Relaxed structures from a DFT study of interstitial O in YAl3N4 (Cm)

They can include metastable forms and reference structures, such as a clean host or a free molecule. Learned potentials proposed many of the starting structures, and made any amorphous part.

A periodic cell (Al54N72OY18), relaxed in r2SCAN:
145
Lattice="-6.4205 -3.2708 -10.0826 -5.9223 -11.4476 0.0128 -11.8446 6.5415 0.0256" pbc="T T T"
Y -18.301 -6.556 -10.055
Y -18.302 -3.312 -10.051
Y -12.223 -11.447 -10.033
Y -18.233 -9.82 -10.05
N -21.706 -4.599 -9.018
N -12.296 -9.722 -8.778
N -12.177 -13.122 -8.7
N -18.1 -8.18 -8.701
N -12.186 -6.523 -8.731
N -18.058 -4.944 -8.706
N -12.182 -3.27 -8.724
N -18.11 -1.673 -8.717
N -12.187 -0.014 -8.726
N -18.118 1.61 -8.722
N -15.469 -9.821 -8.608
N -21.356 -8.246 -8.561
N -9.526 -8.122 -8.626
N -15.418 -6.559 -8.599
N -9.517 -4.893 -8.627
N -15.423 -3.287 -8.592
N -9.516 -1.641 -8.621
N -15.441 -0.031 -8.597
Al -10.594 -9.666 -8.048
Al -16.393 -8.185 -7.96
Al -10.481 -6.511 -7.996
O -20.981 -5.46 -7.995
Al -16.357 -4.93 -7.983
Al -10.477 -3.271 -7.99
Al -16.404 -1.664 -7.973
Al -10.482 -0.012 -7.986
Al -16.415 1.589 -7.979
Al -22.36 -6.706 -7.88
Al -13.722 -9.799 -7.636
Al -19.557 -8.223 -7.571
Al -13.661 -6.55 -7.618
Al -7.757 -4.922 -7.637
Al -13.66 -3.279 -7.613
Al -19.595 -1.658 -7.609
Al -7.757 -1.649 -7.631
Al -13.667 -0.026 -7.618
Al -19.27 -5.017 -7.353
N -13.556 -11.445 -6.654
N -7.628 -6.564 -6.657
N -13.548 -8.176 -6.629
N -13.553 -4.916 -6.628
N -19.428 -3.289 -6.597
N -7.651 -3.294 -6.642
N -13.543 -1.651 -6.633
N -13.515 1.59 -6.626
N -19.348 -6.682 -6.475
N -11.058 -9.815 -6.169
N -16.896 -8.227 -6.08
N -11.043 -6.543 -6.12
N -17.015 -4.935 -6.107
N -11.058 -3.284 -6.124
N -5.174 -1.685 -6.092
N -16.958 -1.641 -6.101
N -11.033 -0.027 -6.118
N -16.984 1.621 -6.11
Al -11.947 -11.458 -5.628
Al -11.935 -8.176 -5.615
Al -11.939 -4.915 -5.601
Al -6.049 -3.302 -5.593
Al -11.934 -1.646 -5.61
Al -17.863 -0.01 -5.6
Al -11.906 1.611 -5.598
Al -17.788 -6.629 -5.48
Al -17.841 -3.255 -5.55
Y -9.129 -9.814 -5.062
Y -15.039 1.67 -5.05
Y -14.988 -8.188 -4.978
Y -20.976 -6.529 -5.026
Y -9.111 -6.544 -5.03
Y -15.062 -4.918 -5.031
Y -9.145 -3.264 -5.029
Y -15.03 -1.627 -5.019
Y -9.112 -0.001 -5.029
N -8.973 -11.441 -3.704
N -8.967 -8.191 -3.688
N -14.902 -6.527 -3.653
N -9.004 -4.902 -3.692
N -14.903 -3.285 -3.69
N -8.992 -1.631 -3.672
N -14.903 0.041 -3.714
N -8.974 1.614 -3.657
N -14.9 3.297 -3.678
N -12.238 -8.182 -3.57
N -6.342 -6.526 -3.609
N -12.231 -4.908 -3.557
N -18.154 -3.284 -3.555
N -6.33 -3.277 -3.569
N -12.242 -1.63 -3.576
N -6.308 0 -3.584
N -12.214 1.651 -3.575
N -18.123 -6.549 -3.5
Al -7.302 -4.902 -2.96
Al -13.186 0.038 -2.981
Al -7.259 -8.18 -2.932
Al -13.191 -6.534 -2.923
Al -19.118 -4.909 -2.925
Al -13.198 -3.276 -2.95
Al -7.283 -1.636 -2.944
Al -7.267 1.623 -2.934
Al -13.196 3.278 -2.933
Al -10.457 -8.182 -2.588
Al -10.468 -4.911 -2.567
Al -16.4 -3.275 -2.593
Al -4.546 -3.257 -2.606
Al -10.479 -1.631 -2.568
Al -16.421 0.037 -2.635
Al -4.532 0.005 -2.6
Al -10.461 1.631 -2.56
Al -16.372 -6.541 -2.531
N -16.314 -1.603 -1.709
N -10.326 -9.81 -1.599
N -10.332 -6.557 -1.595
N -16.266 -4.891 -1.563
N -4.427 -4.898 -1.635
N -10.372 -3.27 -1.579
N -4.425 -1.628 -1.611
N -10.361 -0.001 -1.563
N -10.326 3.267 -1.572
N -13.75 0.05 -1.151
N -7.787 -8.181 -1.06
N -13.752 -6.533 -1.051
N -7.882 -4.902 -1.101
N -13.795 -3.242 -1.083
N -7.853 -1.64 -1.075
N -1.925 0.001 -1.103
N -7.832 1.627 -1.065
N -13.765 3.281 -1.073
Al -14.683 -1.567 -0.756
Al -8.708 -9.8 -0.57
Al -8.71 -6.56 -0.562
Al -8.752 -3.27 -0.563
Al -2.81 -1.631 -0.585
Al -8.737 -0.003 -0.552
Al -14.66 1.651 -0.586
Al -14.657 -4.9 -0.543
Al -8.717 3.266 -0.548
Y -5.955 -4.846 -0.051
Y -5.92 -1.623 0.004
Y -0.011 -0.016 -0.007
Y -5.896 1.631 0.005
Y -11.842 3.242 0.02

A periodic cell (Al27N36OY9, charge -1, atomic moments summing to 0.8 μB), relaxed in r2SCAN:
73
Lattice="0 -9.8123 0 9.1326 0 5.0285 -8.6343 -4.9061 5.0669" pbc="T T T"
Y 0.08 -3.26 0.047
Y 0.087 -0.01 0.054
N 0.074 -8.176 1.376
N 0.065 -4.906 1.368
N 0.159 -1.637 1.419
Al 1.823 -8.037 2.112
Al 1.812 -5.034 2.101
Al 1.869 -1.635 2.148
Al -1.35 -8.182 2.52
Al -1.355 -4.902 2.516
Al -1.37 -1.637 2.478
Al 4.907 -6.551 2.837
O 3.056 -6.566 2.906
N 4.754 -1.64 3.443
N -1.275 -9.843 3.49
N -1.265 -6.541 3.498
N -1.274 -3.244 3.488
N 4.911 -8.3 3.569
N 4.905 -4.799 3.563
N -4.632 -9.812 3.902
N -4.634 -3.268 3.904
N 1.291 -11.449 4.008
N 1.15 -8.2 3.986
N -4.664 -6.541 3.955
N 7.215 -6.545 3.991
N 1.156 -4.887 3.978
Al -5.572 -11.446 4.21
Al 0.351 -9.825 4.494
Al -5.519 -8.199 4.456
Al 0.338 -6.544 4.52
Al -5.517 -4.885 4.457
Al 0.353 -3.263 4.49
Al 6.374 -1.637 4.479
Al 6.437 -8.244 4.594
Al 6.433 -4.846 4.589
Y 3.172 -8.136 4.893
Y 3.172 -4.956 4.893
Y -2.758 -13.068 5.106
Y -8.563 -11.449 5.065
Y -2.761 -9.838 5.106
Y -2.757 -6.545 5.082
Y 3.25 -1.639 5.062
N -6.344 -11.436 5.919
N 3.356 -9.748 6.324
N 3.361 -6.546 6.325
N 3.356 -3.344 6.324
N -2.542 -8.181 6.412
N -2.54 -4.912 6.415
N -2.571 -11.454 6.482
N 0.073 -9.806 6.515
N 0.111 -6.543 6.546
N 0.074 -3.283 6.512
N 6.009 -1.637 6.48
N -5.797 -14.664 6.562
N -5.799 -8.23 6.561
N 6.055 -8.175 6.557
N 6.053 -4.91 6.554
Al 5.056 -9.774 7.086
Al 5.052 -6.543 7.107
Al 5.056 -3.31 7.086
Al -0.827 -11.451 7.178
Al -0.842 -8.172 7.168
Al -0.84 -4.917 7.17
Al 1.851 -9.778 7.408
Al 1.852 -3.309 7.409
Al 1.904 -6.543 7.475
Al -3.99 -8.182 7.558
Al -3.989 -4.909 7.558
N 1.926 -11.448 8.282
N 2.01 -8.185 8.463
N 2.011 -4.901 8.464
N -1.326 -8.141 9.054
N -1.319 -4.947 9.058

A periodic cell (Al27N36OY9, charge -1, atomic moments summing to 0.8 μB), relaxed in r2SCAN:
73
Lattice="0 -9.8123 0 9.1326 0 5.0285 -8.6343 -4.9061 5.0669" pbc="T T T"
Y -0.035 -9.813 0.113
Y -0.003 -3.205 0.099
N 0.15 -4.932 1.303
N 0.136 -8.113 1.37
N 0.241 -1.592 1.504
Al 1.832 -8.196 2.133
Al 1.841 -4.928 2.081
Al 1.977 -1.645 2.175
Al -1.475 -8.003 2.268
Al -1.332 -4.941 2.429
Al -1.218 -11.413 2.615
N -2.05 -9.692 2.686
N 4.746 -1.6 3.316
N 4.688 -8.14 3.393
N -1.244 -6.564 3.444
N -1.173 -3.362 3.373
N 4.707 -4.857 3.465
N 1.245 -4.971 3.938
N -4.677 -9.806 4.025
N 1.255 -8.299 4.027
N -4.647 -6.522 3.973
N -4.57 -3.27 4.007
N 1.597 -1.753 4.05
O -0.85 -10.805 4.322
Al 6.305 -8.122 4.38
Al 6.328 -1.632 4.39
Al -5.49 -11.455 4.531
Al -5.525 -8.168 4.525
Al 0.379 -6.605 4.484
Al -5.525 -4.875 4.515
Al 6.327 -4.882 4.466
Al 0.446 -3.255 4.451
Al 0.661 -10.001 4.759
Y -2.593 -12.956 5.045
Y -2.651 -9.746 4.961
Y 3.15 -4.876 5.021
Y 3.267 -8.157 5.085
Y -2.724 -6.476 5.079
Y 3.508 -1.655 5.173
N 5.916 -7.998 6.309
N 5.808 -1.738 6.282
N -2.617 -11.322 6.423
N 3.391 -9.758 6.449
N -2.515 -8.162 6.377
N 3.282 -6.489 6.404
N -2.544 -4.805 6.376
N -5.794 -8.195 6.534
N 0.093 -6.524 6.531
N -5.807 -4.886 6.532
N 6.025 -4.915 6.499
N 3.325 -3.349 6.455
N 0.087 -3.237 6.51
N -5.837 -11.46 6.572
N 0.21 -9.793 6.672
Al -0.882 -11.379 7.123
Al 4.992 -6.476 7.115
Al -0.854 -4.866 7.146
Al 5.058 -3.311 7.132
Al 5.168 -9.832 7.179
Al -0.822 -8.173 7.168
Al -4.076 -11.393 7.51
Al -4.019 -8.174 7.483
Al 1.843 -6.512 7.548
Al -4.043 -4.85 7.472
Al 1.847 -3.267 7.52
Al 1.952 -9.784 7.595
N 2.064 -11.461 8.507
N 1.985 -8.134 8.566
N 1.952 -4.884 8.563
N -1.417 -14.685 9.007
N -1.424 -11.411 8.983
N -1.39 -8.165 9.012
Y 0.517 -11.442 10.029

A periodic cell (Al27N36OY9), relaxed in HSE06:
73
Lattice="0 -9.8123 0 9.1326 0 5.0285 -8.6343 -4.9061 5.0669" pbc="T T T"
N 0.064 -8.131 1.329
N 0.066 -1.641 1.331
N 0.129 -4.885 1.382
Al 1.746 -8.086 2.088
Al 1.839 -4.884 2.112
Al 1.748 -1.682 2.089
Al -1.374 -8.147 2.486
Al -1.353 -4.888 2.502
Al -1.374 -1.63 2.485
N -1.225 -9.794 3.444
N 4.716 -4.889 3.431
N 4.813 -8.149 3.47
N -1.278 -6.529 3.505
N -1.279 -3.246 3.506
N 4.814 -1.629 3.469
N -4.696 -13.046 3.898
N 1.266 -11.432 3.943
N 1.265 -8.146 3.942
N -4.695 -6.533 3.898
N -4.619 -9.789 3.969
N 1.255 -4.882 3.973
Al -5.552 -4.884 4.379
Al -5.526 -11.415 4.454
Al 0.385 -9.79 4.459
Al -5.526 -8.165 4.454
Al 6.382 -8.112 4.538
Al 0.363 -6.524 4.501
Al 6.331 -4.885 4.465
Al 0.362 -3.244 4.502
Al 6.383 -1.658 4.538
Y 3.227 -8.171 4.983
Y 3.199 -4.887 5.029
Y 3.228 -1.601 4.982
Y -8.598 -14.7 5.066
Y -2.821 -13.122 5.105
Y -8.614 -11.395 5.061
Y -2.692 -9.794 5.064
Y -8.614 -8.186 5.062
Y -2.82 -6.466 5.104
O -4.685 -4.883 6.24
N 3.38 -6.548 6.324
N 3.38 -3.226 6.324
N -6.192 -14.697 6.38
N -2.556 -11.45 6.388
N 3.354 -9.793 6.352
N -2.555 -8.137 6.388
N -2.217 -4.888 6.379
N 0.206 -13.011 6.521
N -5.826 -11.437 6.544
N 0.099 -9.791 6.493
N 6.027 -8.155 6.518
N -5.825 -8.144 6.544
N 0.208 -6.573 6.519
N 6.028 -4.885 6.498
N 6.027 -1.615 6.518
Al -0.841 -11.437 7.129
Al 5.053 -9.791 7.122
Al -0.84 -8.146 7.129
Al 5.062 -6.529 7.103
Al -0.599 -4.886 7.133
Al 5.062 -3.242 7.104
Al -4.015 -11.438 7.526
Al 1.874 -9.795 7.466
Al -4.014 -8.152 7.525
Al 1.929 -6.566 7.469
Al 1.929 -3.211 7.468
Al -3.46 -4.888 7.703
N 1.947 -4.888 8.39
N 2.003 -11.407 8.477
N 2.003 -8.183 8.478
N -1.431 -14.697 9.018
N -1.394 -11.406 9.015
N -1.394 -8.175 9.014

A periodic cell (Al27N36OY9, charge -2), relaxed in HSE06:
73
Lattice="0 -9.8123 0 9.1326 0 5.0285 -8.6343 -4.9061 5.0669" pbc="T T T"
N 0.193 -8.229 1.344
N 0.152 -4.878 1.354
N 0.029 -1.59 1.389
Al 1.848 -1.431 2.015
Al 1.865 -4.873 2.112
Al 1.809 -8.188 2.27
Al -1.377 -4.883 2.424
Al -1.376 -11.43 2.51
Al -1.302 -8.19 2.464
Al 4.713 -9.782 2.673
N 2.86 -9.708 2.657
N -1.256 -6.505 3.404
N 4.761 -4.885 3.431
N -1.283 -9.78 3.495
N 4.919 -8.067 3.512
N -1.325 -3.303 3.47
N 4.896 -1.699 3.499
N -4.508 -6.608 3.756
N -4.696 -9.82 3.91
N -4.697 -3.325 3.882
N 1.1 -11.465 3.991
Al -5.585 -5.05 4.006
N 1.273 -4.87 3.98
N 1.112 -8.08 4.069
Al -5.55 -11.475 4.411
Al -5.53 -8.095 4.414
Al 6.384 -4.879 4.447
Al 0.332 -9.795 4.508
Al 6.456 -8.149 4.508
Al 0.326 -6.471 4.488
Al 0.311 -3.257 4.473
Al 6.435 -1.646 4.527
Y 3.188 -8.233 4.843
Y 3.137 -1.554 4.795
Y -2.799 -9.783 5.046
Y -2.717 -6.507 5.046
Y -8.434 -4.933 4.99
Y 3.237 -4.883 5.027
Y -2.813 -13.087 5.077
Y -8.557 -11.449 5.099
Y -8.515 -8.118 5.1
O -6.391 -5.724 5.393
N 3.38 -6.609 6.248
N 3.358 -3.147 6.247
N 3.351 -9.813 6.279
N -2.565 -11.416 6.37
N -2.556 -8.156 6.377
N -2.597 -4.889 6.427
N 6.009 -4.891 6.424
N 0.094 -9.791 6.53
N 6.106 -8.205 6.468
N 0.022 -6.524 6.469
N 0.031 -3.23 6.476
N 6.04 -1.622 6.532
N -5.817 -11.468 6.571
N -5.785 -8.187 6.552
Al 5.112 -6.611 6.976
Al 5.037 -3.216 7.04
Al -0.859 -11.413 7.129
Al 5.041 -9.817 7.061
Al -0.858 -8.167 7.141
Al -0.858 -4.879 7.155
Al 1.828 -6.578 7.299
Al 1.834 -3.201 7.317
Al 1.896 -9.796 7.435
Al -3.987 -11.429 7.546
Al -4.006 -8.159 7.523
N 1.926 -4.883 8.08
N 1.976 -11.446 8.434
N 2 -8.149 8.397
N -1.319 -11.399 9.021
N -1.307 -8.181 9.033
N -1.336 -4.899 9.029

A periodic cell (Al27N36OY9, charge -1, net moment 1 μB), relaxed in HSE06:
73
Lattice="0 -9.8123 0 9.1326 0 5.0285 -8.6343 -4.9061 5.0669" pbc="T T T"
N 0.163 -8.213 1.347
N 0.058 -1.621 1.347
N 0.148 -4.902 1.353
Al 1.82 -1.503 2.032
Al 1.856 -4.872 2.103
Al 1.784 -8.125 2.232
Al -1.369 -4.898 2.433
N 2.863 -9.688 2.51
Al -1.321 -8.192 2.464
Al -1.36 -1.626 2.479
Al 4.781 -9.778 2.678
N -1.259 -6.52 3.424
N 4.735 -4.885 3.423
N -1.295 -3.294 3.449
N -1.261 -9.8 3.475
N 4.88 -8.081 3.523
N 4.862 -1.68 3.496
N -4.564 -6.598 3.794
N -4.678 -9.827 3.919
N -4.669 -3.305 3.876
N 1.155 -11.463 3.97
Al -5.569 -4.997 4.042
N 1.274 -4.88 3.973
N 1.16 -8.101 4.05
Al -5.545 -11.477 4.413
Al -5.526 -8.145 4.408
Al 6.359 -4.89 4.442
Al 0.345 -9.804 4.499
Al 6.436 -8.147 4.516
Al 0.333 -6.489 4.489
Al 0.332 -3.259 4.46
Al 6.418 -1.646 4.518
Y 3.198 -8.208 4.913
Y 3.164 -1.582 4.867
Y -2.773 -9.793 5.043
Y -2.742 -6.507 5.046
Y -8.45 -4.922 5.004
Y 3.229 -4.894 5.028
Y -2.781 -13.085 5.059
Y -8.575 -11.454 5.083
Y -8.569 -8.165 5.077
O -6.3 -5.422 5.572
N 3.349 -9.815 6.304
N 3.372 -6.602 6.28
N 3.358 -3.179 6.272
N -2.574 -11.427 6.374
N -2.57 -8.158 6.371
N -2.582 -4.885 6.417
N 6.009 -4.899 6.435
N 0.089 -9.799 6.517
N -5.807 -8.154 6.532
N 6.083 -8.201 6.482
N 0.035 -6.535 6.474
N 0.045 -3.236 6.47
N 6.041 -1.624 6.512
N -5.822 -11.46 6.557
Al 5.102 -6.6 7.012
Al 5.055 -3.227 7.046
Al -0.867 -11.423 7.127
Al 5.05 -9.821 7.073
Al -0.87 -8.171 7.13
Al -0.847 -4.884 7.148
Al 1.825 -6.579 7.333
Al 1.83 -3.217 7.341
Al 1.881 -9.805 7.444
Al -4.004 -11.433 7.537
Al -4.017 -8.155 7.516
N 1.928 -4.896 8.136
N 1.979 -11.452 8.435
N 1.991 -8.156 8.421
N -1.344 -11.407 9.015
N -1.35 -8.186 9.015
N -1.357 -4.896 9.022

A periodic cell (Al27N36OY9), relaxed in DD-RSH-CAM:
73
Lattice="0 -9.8123 0 9.1326 0 5.0285 -8.6343 -4.9061 5.0669" pbc="T T T"
N 0.066 -8.131 1.327
N 0.066 -1.64 1.328
N 0.13 -4.888 1.37
Al 1.744 -8.091 2.092
Al 1.832 -4.885 2.111
Al 1.744 -1.68 2.09
Al -1.369 -8.143 2.481
Al -1.344 -4.884 2.496
Al -1.37 -1.624 2.483
N -1.225 -9.789 3.447
N 4.72 -4.886 3.431
N 4.811 -8.148 3.47
N -1.273 -6.524 3.503
N -1.273 -3.243 3.504
N 4.81 -1.623 3.469
N 1.267 -11.432 3.945
N 1.265 -8.15 3.947
N -4.686 -6.532 3.904
N -4.685 -3.238 3.903
N -4.62 -9.792 3.969
N 1.259 -4.886 3.973
Al -5.524 -11.421 4.446
Al -5.523 -8.164 4.445
Al -5.544 -4.885 4.394
Al 0.383 -9.792 4.458
Al 6.382 -8.118 4.529
Al 0.365 -6.526 4.496
Al 6.33 -4.886 4.463
Al 0.367 -3.246 4.495
Al 6.379 -1.657 4.529
Y 3.223 -8.172 4.983
Y 3.2 -4.887 5.028
Y 3.224 -1.605 4.982
Y -8.591 -14.694 5.068
Y -2.817 -13.114 5.104
Y -8.614 -11.408 5.061
Y -2.697 -9.795 5.062
Y -8.612 -8.182 5.063
Y -2.814 -6.474 5.103
O -4.703 -4.883 6.247
N 3.358 -9.794 6.347
N 3.378 -6.546 6.32
N 3.375 -3.227 6.321
N -6.185 -14.697 6.389
N -2.554 -11.448 6.386
N -2.555 -8.14 6.387
N -2.228 -4.888 6.378
N -5.832 -11.439 6.549
N 0.098 -9.793 6.502
N 6.024 -8.155 6.516
N -5.831 -8.144 6.548
N 0.202 -6.567 6.522
N 6.026 -4.886 6.503
N 0.202 -3.206 6.52
N 6.025 -1.616 6.517
Al -0.844 -11.44 7.132
Al 5.051 -9.791 7.123
Al -0.844 -8.147 7.132
Al 5.054 -6.529 7.105
Al -0.615 -4.886 7.135
Al 5.054 -3.242 7.104
Al -4.008 -11.436 7.525
Al 1.883 -9.791 7.466
Al -4.009 -8.148 7.526
Al 1.93 -6.557 7.466
Al 1.929 -3.214 7.469
Al -3.475 -4.885 7.692
N 1.963 -4.886 8.399
N 2.005 -11.405 8.477
N 2.004 -8.177 8.477
N -1.424 -14.701 9.027
N -1.393 -11.407 9.018
N -1.392 -8.177 9.019

A periodic cell (Al27N36OY9, charge -2), relaxed in DD-RSH-CAM:
73
Lattice="0 -9.8123 0 9.1326 0 5.0285 -8.6343 -4.9061 5.0669" pbc="T T T"
N 0.195 -8.227 1.348
N 0.151 -4.88 1.35
N 0.031 -1.591 1.386
Al 1.852 -1.423 2.003
Al 1.861 -4.869 2.112
Al 1.808 -8.184 2.277
Al -1.37 -4.885 2.427
Al -1.37 -11.43 2.505
Al -1.3 -8.189 2.464
Al 4.708 -9.78 2.671
N 2.859 -9.704 2.654
N -1.253 -6.505 3.409
N 4.767 -4.886 3.432
N -1.279 -9.781 3.492
N 4.918 -8.069 3.515
N -1.319 -3.301 3.469
N 4.892 -1.696 3.497
N -4.514 -6.605 3.76
N -4.69 -9.822 3.907
N -4.697 -3.329 3.883
N 1.103 -11.463 3.989
Al -5.593 -5.054 4.02
N 1.272 -4.87 3.98
N 1.113 -8.079 4.071
Al -5.55 -11.476 4.404
Al -5.529 -8.098 4.406
Al 6.383 -4.88 4.447
Al 0.332 -9.795 4.505
Al 6.452 -8.148 4.507
Al 0.327 -6.472 4.488
Al 0.315 -3.253 4.469
Al 6.43 -1.645 4.52
Y 3.188 -8.233 4.845
Y 3.135 -1.556 4.796
Y -2.795 -9.786 5.046
Y -2.719 -6.507 5.047
Y -8.437 -4.931 4.994
Y 3.238 -4.885 5.023
Y -2.809 -13.088 5.075
Y -8.556 -11.453 5.098
Y -8.521 -8.119 5.098
O -6.402 -5.717 5.393
N 3.377 -6.607 6.248
N 3.356 -3.152 6.245
N 3.35 -9.813 6.278
N -2.564 -11.419 6.369
N -2.556 -8.158 6.374
N -2.601 -4.888 6.427
N 6.011 -4.893 6.427
N 0.092 -9.791 6.531
N 6.103 -8.201 6.47
N 0.022 -6.523 6.472
N 0.034 -3.231 6.478
N 6.039 -1.625 6.533
N -5.817 -11.464 6.581
N -5.783 -8.185 6.554
Al 5.105 -6.609 6.982
Al 5.032 -3.219 7.04
Al -0.86 -11.415 7.128
Al 5.039 -9.82 7.058
Al -0.861 -8.167 7.139
Al -0.864 -4.878 7.155
Al 1.83 -6.575 7.303
Al 1.838 -3.207 7.32
Al 1.899 -9.796 7.435
Al -3.979 -11.43 7.549
Al -4 -8.161 7.524
N 1.931 -4.884 8.087
N 1.98 -11.447 8.432
N 2.001 -8.149 8.399
N -1.32 -11.4 9.02
N -1.312 -8.181 9.03
N -1.339 -4.898 9.028

A periodic cell (Al27N36OY9, charge -1, net moment 1 μB), relaxed in DD-RSH-CAM:
73
Lattice="0 -9.8123 0 9.1326 0 5.0285 -8.6343 -4.9061 5.0669" pbc="T T T"
N 0.165 -8.211 1.347
N 0.148 -4.897 1.349
N 0.059 -1.623 1.352
Al 1.827 -1.493 2.024
Al 1.853 -4.868 2.104
Al 1.784 -8.124 2.238
Al -1.361 -4.894 2.435
N 2.867 -9.682 2.506
Al -1.318 -8.185 2.464
Al -1.357 -1.626 2.482
Al 4.784 -9.774 2.676
N -1.26 -6.515 3.429
N 4.742 -4.884 3.427
N -1.264 -9.795 3.473
N 4.881 -8.081 3.526
N -1.293 -3.292 3.457
N 4.865 -1.675 3.498
N -4.564 -6.602 3.793
N -4.673 -9.831 3.918
N -4.671 -3.311 3.88
N 1.158 -11.459 3.971
Al -5.575 -5.008 4.048
N 1.271 -4.88 3.972
N 1.164 -8.101 4.053
Al -5.544 -11.478 4.406
Al -5.526 -8.15 4.4
Al 6.361 -4.889 4.442
Al 0.34 -9.803 4.493
Al 6.437 -8.146 4.512
Al 0.333 -6.491 4.488
Al 0.335 -3.256 4.459
Al 6.421 -1.648 4.513
Y 3.201 -8.205 4.914
Y 3.164 -1.594 4.866
Y -2.771 -9.794 5.044
Y -2.746 -6.514 5.048
Y -8.459 -4.929 5.009
Y 3.223 -4.892 5.018
Y -2.786 -13.08 5.059
Y -8.574 -11.448 5.085
Y -8.569 -8.163 5.073
O -6.318 -5.444 5.554
N 3.348 -9.818 6.298
N 3.37 -6.598 6.274
N 3.358 -3.183 6.268
N -2.574 -11.429 6.374
N -2.571 -8.159 6.371
N -2.584 -4.884 6.413
N 6.009 -4.9 6.438
N 0.088 -9.799 6.518
N -5.807 -8.151 6.536
N 6.081 -8.201 6.482
N 0.036 -6.534 6.477
N 0.047 -3.235 6.476
N 6.04 -1.626 6.514
N -5.828 -11.458 6.569
Al 5.095 -6.6 7.01
Al 5.049 -3.23 7.048
Al -0.87 -11.424 7.129
Al 5.045 -9.824 7.072
Al -0.874 -8.17 7.13
Al -0.853 -4.884 7.149
Al 1.829 -6.575 7.332
Al 1.837 -3.22 7.341
Al 1.885 -9.806 7.443
Al -4 -11.431 7.54
Al -4.012 -8.155 7.521
N 1.928 -4.896 8.14
N 1.979 -11.452 8.437
N 1.992 -8.156 8.419
N -1.342 -11.406 9.017
N -1.347 -8.186 9.015
N -1.356 -4.895 9.023
